Relaxed structures from a DFT study of the bcc W(110) / 12.3 F atoms per nm² / bcc W(110) junction

They can include metastable forms and reference structures, such as a clean host or a free molecule. Learned potentials proposed many of the starting structures, and made any amorphous part.

The stack (F7W82), relaxed in r2SCAN under constraints:
89
Lattice="7.7624 0 0 2.5875 7.3185 0 0 0 36" pbc="T T F"
W 3.881 0 6.5
W 1.294 0.915 6.5
W 6.469 1.83 6.5
W 3.881 2.744 6.5
W 1.294 3.659 6.5
W 6.469 4.574 6.5
W 3.881 5.489 6.5
W 9.056 6.404 6.5
W 0 0 8.741
W 5.175 0.915 8.741
W 2.587 1.83 8.741
W 7.762 2.744 8.741
W 5.175 3.659 8.741
W 2.587 4.574 8.741
W 7.762 5.489 8.741
W 5.175 6.404 8.741
W 3.885 0.002 10.984
W 1.295 0.916 10.983
W 6.472 1.832 10.986
W 3.887 2.742 10.987
W 1.294 3.659 10.989
W 6.472 4.574 10.983
W 3.882 5.488 10.982
W 9.056 6.408 10.986
W 7.758 0.003 13.232
W 5.19 0.924 13.245
W 2.589 1.821 13.226
W 7.757 2.738 13.22
W 5.177 3.654 13.235
W 2.578 4.568 13.21
W 7.754 5.492 13.228
W 5.185 6.409 13.202
W 3.922 0.019 15.396
W 1.303 0.928 15.427
W 3.838 2.782 15.444
W 9.044 3.657 15.393
W 6.479 4.578 15.436
W 3.897 5.489 15.404
W 6.466 1.831 15.475
W 9.085 6.366 15.452
F 4.1 0.227 17.616
F 1.543 0.72 17.575
F 6.162 1.756 17.595
F 3.813 2.854 17.636
W 2.649 4.671 17.596
W 5.08 6.202 17.608
F 9.146 6.451 17.614
F 6.449 4.582 17.651
F 8.159 2.471 18.536
W 6.375 1.891 19.703
W 3.852 2.854 19.829
W 6.418 4.716 19.85
W 9.082 6.43 19.798
W 3.893 0.114 19.859
W 1.32 0.984 19.852
W 9.057 3.804 19.874
W 3.877 5.575 19.857
W 7.757 0.105 22.005
W 5.18 1.008 22.019
W 2.577 1.91 22.025
W 7.748 2.828 22.024
W 5.176 3.736 22.025
W 7.757 5.582 22.033
W 2.584 4.668 22.067
W 5.184 6.491 22.061
W 3.884 0.088 24.271
W 1.294 1.002 24.273
W 6.472 1.916 24.267
W 3.886 2.826 24.279
W 9.055 3.744 24.269
W 6.471 4.658 24.277
W 3.883 5.576 24.272
W 9.055 6.495 24.277
W 7.763 0.086 26.517
W 5.176 1.001 26.517
W 2.588 1.916 26.517
W 7.763 2.83 26.517
W 5.176 3.745 26.517
W 2.588 4.66 26.517
W 7.763 5.575 26.517
W 5.176 6.49 26.517
W 3.882 0.086 28.758
W 1.295 1.001 28.758
W 6.47 1.916 28.758
W 3.882 2.83 28.758
W 9.057 3.745 28.758
W 6.47 4.66 28.758
W 3.882 5.575 28.758
W 9.057 6.49 28.758

One of the parted halves (F3W43), relaxed in r2SCAN with the first 16 atoms held:
46
Lattice="7.7624 0 0 2.5875 7.3185 0 0 0 36" pbc="T T F"
W 3.881 0 6.5
W 1.294 0.915 6.5
W 6.469 1.83 6.5
W 3.881 2.744 6.5
W 1.294 3.659 6.5
W 6.469 4.574 6.5
W 3.881 5.489 6.5
W 9.056 6.404 6.5
W 0 0 8.741
W 5.175 0.915 8.741
W 2.587 1.83 8.741
W 7.762 2.744 8.741
W 5.175 3.659 8.741
W 2.587 4.574 8.741
W 7.762 5.489 8.741
W 5.175 6.404 8.741
W 1.288 0.911 10.983
W 6.472 1.83 10.987
W 3.88 2.745 10.974
W 9.052 3.659 10.995
W 6.473 4.577 10.982
W 3.882 5.492 10.996
W 9.056 6.404 10.986
W 6.468 7.315 10.987
W 7.747 0.003 13.242
W 5.178 0.909 13.212
W 2.575 1.805 13.208
W 7.774 2.753 13.232
W 5.202 3.662 13.209
W 2.584 4.576 13.219
W 7.764 5.505 13.242
W 5.161 6.393 13.233
W 3.868 2.763 15.313
W 1.292 3.646 15.437
W 3.896 5.486 15.441
W 9.064 6.39 15.406
W 3.871 0.009 15.498
W 1.317 0.906 15.459
W 6.462 1.842 15.498
W 6.469 4.549 15.462
W 5.121 0.992 17.549
W 2.703 2.018 17.49
W 4.955 3.611 17.493
F 5.811 0.012 18.982
F 1.8 2.176 19.113
F 5.112 4.496 19.127

One of the parted halves (F4W39), relaxed in r2SCAN with the first 16 atoms held:
43
Lattice="7.7624 0 0 2.5875 7.3185 0 0 0 36" pbc="T T F"
W 0.002 0.001 26.511
W 5.177 0.915 26.511
W 2.59 1.83 26.511
W 7.765 2.745 26.511
W 5.177 3.66 26.511
W 2.59 4.575 26.511
W 7.765 5.489 26.511
W 5.177 6.404 26.511
W 3.883 0.001 28.752
W 1.296 0.915 28.752
W 6.471 1.83 28.752
W 3.883 2.745 28.752
W 1.296 3.66 28.752
W 6.471 4.575 28.752
W 3.883 5.489 28.752
W 9.058 6.404 28.752
F 5.955 0.477 18.368
F 5.332 5.531 18.366
F 8.061 5.072 18.502
F 3.15 1.039 18.786
W 6.366 4.478 19.803
W 9.188 6.473 19.808
W 1.342 1.023 19.869
W 6.468 1.886 19.857
W 3.772 2.742 19.866
W 9.04 3.685 19.926
W 3.837 5.506 19.856
W 0.017 0.014 22.019
W 5.189 0.923 22.003
W 2.598 1.821 22.049
W 7.76 2.764 22.045
W 5.161 3.652 22.02
W 2.574 4.582 22.046
W 7.746 5.517 21.997
W 5.168 6.395 22.002
W 1.294 0.913 24.28
W 6.466 1.824 24.26
W 3.888 2.747 24.281
W 1.299 3.656 24.273
W 6.473 4.574 24.264
W 3.892 5.493 24.261
W 9.058 6.403 24.264
W 6.473 7.317 24.266

One of the parted halves (F2W42), relaxed in r2SCAN with the first 16 atoms held:
44
Lattice="7.7624 0 0 2.5875 7.3185 0 0 0 36" pbc="T T F"
W 3.881 0 6.5
W 1.294 0.915 6.5
W 6.469 1.83 6.5
W 3.881 2.744 6.5
W 1.294 3.659 6.5
W 6.469 4.574 6.5
W 3.881 5.489 6.5
W 9.056 6.404 6.5
W 0 0 8.741
W 5.175 0.915 8.741
W 2.587 1.83 8.741
W 7.762 2.744 8.741
W 5.175 3.659 8.741
W 2.587 4.574 8.741
W 7.762 5.489 8.741
W 5.175 6.404 8.741
W 1.291 0.916 10.98
W 6.466 1.829 10.985
W 3.886 2.744 10.986
W 9.051 3.659 10.986
W 6.471 4.574 10.985
W 3.884 5.488 10.981
W 9.058 6.405 10.991
W 6.467 7.317 10.991
W 5.177 0.917 13.245
W 2.583 1.832 13.22
W 7.747 2.717 13.219
W 5.19 3.686 13.219
W 2.592 4.571 13.22
W 7.761 5.486 13.245
W 5.183 6.425 13.213
W 2.579 7.297 13.213
W 1.286 0.937 15.443
W 6.486 1.791 15.392
W 3.941 2.771 15.448
W 8.996 3.632 15.448
W 6.452 4.612 15.393
W 3.889 5.466 15.444
W 3.86 0.041 15.457
W 9.078 6.362 15.457
W 2.645 1.912 17.443
W 2.527 4.489 17.443
F 2.985 1.159 19.123
F 2.181 5.243 19.122

One of the parted halves (F5W40), relaxed in r2SCAN with the first 16 atoms held:
45
Lattice="7.7624 0 0 2.5875 7.3185 0 0 0 36" pbc="T T F"
W 0.002 0.001 26.511
W 5.177 0.915 26.511
W 2.59 1.83 26.511
W 7.765 2.745 26.511
W 5.177 3.66 26.511
W 2.59 4.575 26.511
W 7.765 5.489 26.511
W 5.177 6.404 26.511
W 3.883 0.001 28.752
W 1.296 0.915 28.752
W 6.471 1.83 28.752
W 3.883 2.745 28.752
W 1.296 3.66 28.752
W 6.471 4.575 28.752
W 3.883 5.489 28.752
W 9.058 6.404 28.752
F 5.179 5.018 18.101
F 7.877 4.177 18.21
F 2.479 5.884 18.212
F 2.506 0.263 18.34
F 5.241 2.449 18.333
W 6.494 4.686 19.714
W 3.86 5.374 19.714
W 1.295 1.041 19.867
W 6.468 1.704 19.864
W 3.842 2.818 19.895
W 1.288 3.554 19.852
W 9.066 6.508 19.854
W 6.513 7.241 19.895
W 5.174 0.908 22.041
W 2.593 1.837 22.041
W 7.737 2.76 22.014
W 5.182 3.678 21.997
W 2.575 4.573 22.024
W 7.781 5.491 22.025
W 5.173 6.385 21.995
W 2.618 7.305 22.014
W 1.296 0.915 24.265
W 6.47 1.831 24.265
W 3.888 2.747 24.272
W 1.297 3.656 24.264
W 6.473 4.578 24.262
W 3.881 5.485 24.262
W 9.058 6.407 24.264
W 6.466 7.317 24.271

One of the parted halves (F3W42), relaxed in r2SCAN with the first 16 atoms held:
45
Lattice="7.7624 0 0 2.5875 7.3185 0 0 0 36" pbc="T T F"
W 3.881 0 6.5
W 1.294 0.915 6.5
W 6.469 1.83 6.5
W 3.881 2.744 6.5
W 1.294 3.659 6.5
W 6.469 4.574 6.5
W 3.881 5.489 6.5
W 9.056 6.404 6.5
W 0 0 8.741
W 5.175 0.915 8.741
W 2.587 1.83 8.741
W 7.762 2.744 8.741
W 5.175 3.659 8.741
W 2.587 4.574 8.741
W 7.762 5.489 8.741
W 5.175 6.404 8.741
W 3.879 0 10.986
W 1.289 0.915 10.98
W 6.465 1.83 10.989
W 3.887 2.746 10.985
W 9.05 3.658 10.985
W 6.472 4.574 10.989
W 3.886 5.489 10.98
W 9.058 6.404 10.986
W 5.179 0.91 13.24
W 2.584 1.826 13.205
W 7.736 2.727 13.237
W 5.201 3.677 13.237
W 2.59 4.578 13.206
W 7.758 5.494 13.24
W 5.191 6.412 13.218
W 10.334 7.31 13.218
W 1.287 0.948 15.425
W 3.886 2.737 15.396
W 9.051 3.667 15.396
W 3.888 5.456 15.425
W 9.065 6.41 15.435
W 6.46 7.313 15.435
W 6.497 1.793 15.487
W 6.441 4.611 15.487
F 6.469 3.202 17.071
W 2.607 1.919 17.423
W 2.569 4.483 17.423
F 2.954 1.127 19.083
F 2.221 5.276 19.084

One of the parted halves (F4W40), relaxed in r2SCAN with the first 16 atoms held:
44
Lattice="7.7624 0 0 2.5875 7.3185 0 0 0 36" pbc="T T F"
W 0.002 0.001 26.511
W 5.177 0.915 26.511
W 2.59 1.83 26.511
W 7.765 2.745 26.511
W 5.177 3.66 26.511
W 2.59 4.575 26.511
W 7.765 5.489 26.511
W 5.177 6.404 26.511
W 3.883 0.001 28.752
W 1.296 0.915 28.752
W 6.471 1.83 28.752
W 3.883 2.745 28.752
W 1.296 3.66 28.752
W 6.471 4.575 28.752
W 3.883 5.489 28.752
W 9.058 6.404 28.752
F 2.588 0.454 18.268
F 5.176 2.283 18.269
F 7.765 4.113 18.269
F 2.589 5.945 18.269
W 1.293 1.038 19.838
W 6.474 1.706 19.838
W 3.881 2.868 19.838
W 1.3 3.536 19.838
W 6.468 4.697 19.838
W 3.887 5.365 19.838
W 9.056 6.527 19.838
W 6.474 7.195 19.838
W 0.015 0.006 22.018
W 5.166 0.911 22.018
W 2.602 1.835 22.018
W 7.753 2.74 22.018
W 5.19 3.665 22.018
W 2.578 4.57 22.018
W 7.778 5.494 22.018
W 5.166 6.4 22.018
W 1.299 0.918 24.266
W 6.469 1.828 24.266
W 3.886 2.748 24.266
W 1.294 3.657 24.266
W 6.474 4.577 24.266
W 3.881 5.487 24.266
W 9.061 6.407 24.266
W 6.469 7.316 24.266

One of the parted halves (F5W40), relaxed in r2SCAN with the first 16 atoms held:
45
Lattice="7.7624 0 0 2.5875 7.3185 0 0 0 36" pbc="T T F"
W 3.881 0 6.5
W 1.294 0.915 6.5
W 6.469 1.83 6.5
W 3.881 2.744 6.5
W 1.294 3.659 6.5
W 6.469 4.574 6.5
W 3.881 5.489 6.5
W 9.056 6.404 6.5
W 0 0 8.741
W 5.175 0.915 8.741
W 2.587 1.83 8.741
W 7.762 2.744 8.741
W 5.175 3.659 8.741
W 2.587 4.574 8.741
W 7.762 5.489 8.741
W 5.175 6.404 8.741
W 1.292 0.918 10.988
W 6.465 1.83 10.988
W 3.878 2.744 10.99
W 1.296 3.663 10.98
W 6.465 4.572 10.98
W 3.884 5.49 10.99
W 9.059 6.404 10.988
W 6.469 7.317 10.988
W 5.167 0.945 13.238
W 2.583 1.819 13.23
W 7.769 2.743 13.21
W 7.754 5.492 13.21
W 5.178 6.417 13.23
W 2.595 7.29 13.238
W 5.155 3.667 13.256
W 2.606 4.568 13.256
W 1.193 0.94 15.399
W 6.585 1.793 15.378
W 1.349 3.6 15.353
W 6.411 4.636 15.353
W 8.938 6.443 15.378
W 6.567 7.296 15.399
W 3.772 2.759 15.546
W 3.988 5.478 15.545
F 6.244 3.183 16.909
F 9.272 5.051 16.91
F 3.788 1.287 17.048
F 3.973 6.949 17.047
F 3.878 4.119 17.154

One of the parted halves (F2W42), relaxed in r2SCAN with the first 16 atoms held:
44
Lattice="7.7624 0 0 2.5875 7.3185 0 0 0 36" pbc="T T F"
W 0.002 0.001 26.511
W 5.177 0.915 26.511
W 2.59 1.83 26.511
W 7.765 2.745 26.511
W 5.177 3.66 26.511
W 2.59 4.575 26.511
W 7.765 5.489 26.511
W 5.177 6.404 26.511
W 3.883 0.001 28.752
W 1.296 0.915 28.752
W 6.471 1.83 28.752
W 3.883 2.745 28.752
W 1.296 3.66 28.752
W 6.471 4.575 28.752
W 3.883 5.489 28.752
W 9.058 6.404 28.752
F 5.578 0.246 16.129
F 4.772 4.33 16.13
W 5.237 0.999 17.81
W 5.116 3.577 17.809
W 3.876 0.023 19.809
W 6.531 1.858 19.804
W 3.823 2.718 19.804
W 6.479 4.553 19.808
W 3.905 5.447 19.794
W 9.037 6.447 19.794
W 1.313 0.877 19.86
W 9.042 3.699 19.86
W 0.004 0.004 22.007
W 5.173 0.918 22.032
W 2.574 1.804 22.033
W 7.78 2.772 22.033
W 5.182 3.658 22.032
W 2.588 4.572 22.007
W 7.773 5.511 22.039
W 5.169 6.383 22.039
W 3.88 0.002 24.271
W 1.293 0.915 24.267
W 6.476 1.83 24.266
W 3.878 2.745 24.266
W 1.299 3.661 24.267
W 6.474 4.574 24.271
W 3.886 5.491 24.261
W 9.056 6.403 24.261

One of the parted halves (F4W40), relaxed in r2SCAN with the first 16 atoms held:
44
Lattice="7.7624 0 0 2.5875 7.3185 0 0 0 36" pbc="T T F"
W 3.881 0 6.5
W 1.294 0.915 6.5
W 6.469 1.83 6.5
W 3.881 2.744 6.5
W 1.294 3.659 6.5
W 6.469 4.574 6.5
W 3.881 5.489 6.5
W 9.056 6.404 6.5
W 0 0 8.741
W 5.175 0.915 8.741
W 2.587 1.83 8.741
W 7.762 2.744 8.741
W 5.175 3.659 8.741
W 2.587 4.574 8.741
W 7.762 5.489 8.741
W 5.175 6.404 8.741
W 3.882 0.001 10.986
W 1.292 0.914 10.986
W 6.47 1.831 10.986
W 3.879 2.743 10.986
W 1.295 3.661 10.986
W 6.467 4.573 10.986
W 3.882 5.49 10.986
W 9.054 6.403 10.986
W 5.182 0.922 13.235
W 2.579 1.823 13.234
W 7.769 2.751 13.235
W 5.166 3.652 13.234
W 2.594 4.581 13.234
W 7.754 5.482 13.234
W 5.182 6.411 13.234
W 10.341 7.312 13.234
W 1.178 0.951 15.41
W 6.583 1.793 15.411
W 3.765 2.78 15.41
W 1.408 3.623 15.411
W 6.353 4.61 15.411
W 3.996 5.453 15.411
W 8.94 6.44 15.41
W 6.582 7.282 15.411
F 3.884 1.373 16.987
F 6.468 3.202 16.987
F 9.06 5.035 16.986
F 3.881 6.861 16.986

One of the parted halves (F3W42), relaxed in r2SCAN with the first 16 atoms held:
45
Lattice="7.7624 0 0 2.5875 7.3185 0 0 0 36" pbc="T T F"
W 0.002 0.001 26.511
W 5.177 0.915 26.511
W 2.59 1.83 26.511
W 7.765 2.745 26.511
W 5.177 3.66 26.511
W 2.59 4.575 26.511
W 7.765 5.489 26.511
W 5.177 6.404 26.511
W 3.883 0.001 28.752
W 1.296 0.915 28.752
W 6.471 1.83 28.752
W 3.883 2.745 28.752
W 1.296 3.66 28.752
W 6.471 4.575 28.752
W 3.883 5.489 28.752
W 9.058 6.404 28.752
F 5.594 0.261 16.123
F 4.756 4.32 16.125
W 5.23 1.013 17.797
W 5.122 3.567 17.797
F 2.596 5.945 18.142
W 3.913 5.446 19.736
W 9.031 6.445 19.733
W 3.894 0.016 19.807
W 6.528 1.857 19.805
W 3.826 2.719 19.805
W 6.461 4.559 19.808
W 1.327 0.925 19.897
W 9.027 3.65 19.896
W 5.176 0.911 22.031
W 2.579 1.798 22.039
W 7.775 2.776 22.039
W 5.179 3.663 22.032
W 2.59 4.578 21.995
W 7.769 5.515 22.043
W 5.173 6.378 22.044
W 2.589 7.315 21.995
W 3.88 0.003 24.273
W 1.292 0.916 24.267
W 6.474 1.828 24.267
W 3.881 2.747 24.267
W 1.3 3.659 24.267
W 6.475 4.572 24.273
W 3.885 5.493 24.258
W 9.057 6.4 24.258

One of the parted halves (F4W43), relaxed in r2SCAN with the first 16 atoms held:
47
Lattice="7.7624 0 0 2.5875 7.3185 0 0 0 36" pbc="T T F"
W 3.881 0 6.5
W 1.294 0.915 6.5
W 6.469 1.83 6.5
W 3.881 2.744 6.5
W 1.294 3.659 6.5
W 6.469 4.574 6.5
W 3.881 5.489 6.5
W 9.056 6.404 6.5
W 0 0 8.741
W 5.175 0.915 8.741
W 2.587 1.83 8.741
W 7.762 2.744 8.741
W 5.175 3.659 8.741
W 2.587 4.574 8.741
W 7.762 5.489 8.741
W 5.175 6.404 8.741
W 1.287 0.913 10.983
W 6.469 1.826 10.986
W 3.881 2.747 10.975
W 9.054 3.658 10.994
W 6.474 4.575 10.98
W 3.88 5.492 10.997
W 9.058 6.402 10.989
W 6.468 7.317 10.984
W 5.18 0.906 13.215
W 2.583 1.803 13.205
W 7.771 2.758 13.226
W 5.195 3.67 13.213
W 2.585 4.583 13.237
W 7.763 5.506 13.234
W 5.17 6.392 13.221
W 10.333 7.313 13.251
W 3.869 2.764 15.328
W 1.338 0.937 15.423
W 9.015 3.6 15.402
W 6.467 1.836 15.497
W 6.449 4.55 15.458
W 3.904 5.483 15.476
W 9.05 6.404 15.461
W 6.476 7.313 15.49
F 2.558 5.86 17.09
W 2.711 1.986 17.487
W 4.992 3.57 17.51
W 5.129 0.98 17.564
F 5.783 0.072 19.057
F 1.79 2.171 19.098
F 5.126 4.492 19.125

One of the parted halves (F3W39), relaxed in r2SCAN with the first 16 atoms held:
42
Lattice="7.7624 0 0 2.5875 7.3185 0 0 0 36" pbc="T T F"
W 0.002 0.001 26.511
W 5.177 0.915 26.511
W 2.59 1.83 26.511
W 7.765 2.745 26.511
W 5.177 3.66 26.511
W 2.59 4.575 26.511
W 7.765 5.489 26.511
W 5.177 6.404 26.511
W 3.883 0.001 28.752
W 1.296 0.915 28.752
W 6.471 1.83 28.752
W 3.883 2.745 28.752
W 1.296 3.66 28.752
W 6.471 4.575 28.752
W 3.883 5.489 28.752
W 9.058 6.404 28.752
F 2.81 0.962 18.424
F 5.926 3.162 18.424
F 3.14 3.792 18.738
W 1.247 0.893 19.844
W 6.508 4.615 19.844
W 6.563 1.823 19.859
W 1.362 3.776 19.869
W 3.752 5.471 19.865
W 9.01 6.471 19.935
W 6.448 7.23 19.857
W 5.156 0.943 22.007
W 2.572 1.823 22.007
W 7.771 2.744 21.997
W 5.19 3.675 22.007
W 2.598 4.566 22.046
W 5.176 6.398 21.995
W 7.765 5.495 22.064
W 10.346 7.318 22.063
W 3.885 0.001 24.268
W 1.304 0.916 24.255
W 6.469 1.828 24.269
W 3.883 2.746 24.265
W 1.294 3.655 24.284
W 6.467 4.568 24.255
W 3.889 5.49 24.284
W 9.061 6.401 24.273
